Relaxed point defects in SnS (Cmcm)

Each is one defect in a periodic cell, named by the atoms that it adds and removes. Nearby atoms may have rearranged, and its site needn't be the most stable one. Unless it was free, the lattice is the bulk crystal's, which may come from another functional.

One interstitial Cu atom (CuS24Sn24, charge +1), relaxed in r2SCAN+rVV10:
49
Lattice="0 -11.5658 0 -6.093 -5.7829 8.126 -6.093 -5.7829 -8.126" pbc="T T T"
Sn -6.443 -15.976 -7.077
S -6.082 -13.411 -7.096
Sn -4.133 -13.01 -5.303
S -8.204 -15.521 -5.065
Sn -7.939 -12.963 -5.053
S -6.126 -9.769 -5.057
Sn -5.836 -7.213 -5.077
S -4.073 -3.943 -5.068
S -8.091 -19.164 -3.064
S -6.054 -13.376 -3.103
Sn -8.402 -10.155 -3.073
Sn -6.401 -15.939 -3.049
Sn -4.427 -10.193 -2.98
S -3.993 -7.672 -3.046
S -8.172 -15.512 -1.051
Sn -1.864 -7.171 -1.054
Sn -9.886 -18.709 -1.05
Sn -7.893 -12.962 -0.989
S -10.217 -9.71 -1.044
S -6.151 -9.744 -1.006
Sn -5.9 -7.187 -1.012
S -4.097 -3.945 -1.034
Sn -3.863 -12.959 -0.95
S -2.071 -9.718 -0.933
S -8.128 -19.177 0.917
Sn -6.339 -15.937 0.943
Sn -10.415 -15.922 1.013
S -10.123 -13.381 0.995
S -6.096 -13.388 1.035
Sn -8.388 -10.151 1.031
Sn -4.365 -10.148 1.05
S -4.052 -7.595 1
Sn -2.308 -4.367 0.998
S -2.027 -13.379 1.059
S -8.216 -15.559 2.808
Sn -3.835 -12.958 3.05
S -6.201 -9.651 3.047
Sn -5.806 -7.118 2.993
Sn -7.926 -12.983 3.094
S -4.134 -3.954 3.075
Cu -8.285 -17.346 4.066
Sn -8.401 -10.116 5.044
S -6.131 -13.379 5.069
Sn -4.405 -10.128 5.08
S -4.06 -7.573 5.057
S -8.041 -19.116 5.321
Sn -6.171 -15.892 5.285
S -6.153 -9.701 7.132
Sn -5.867 -7.162 7.115
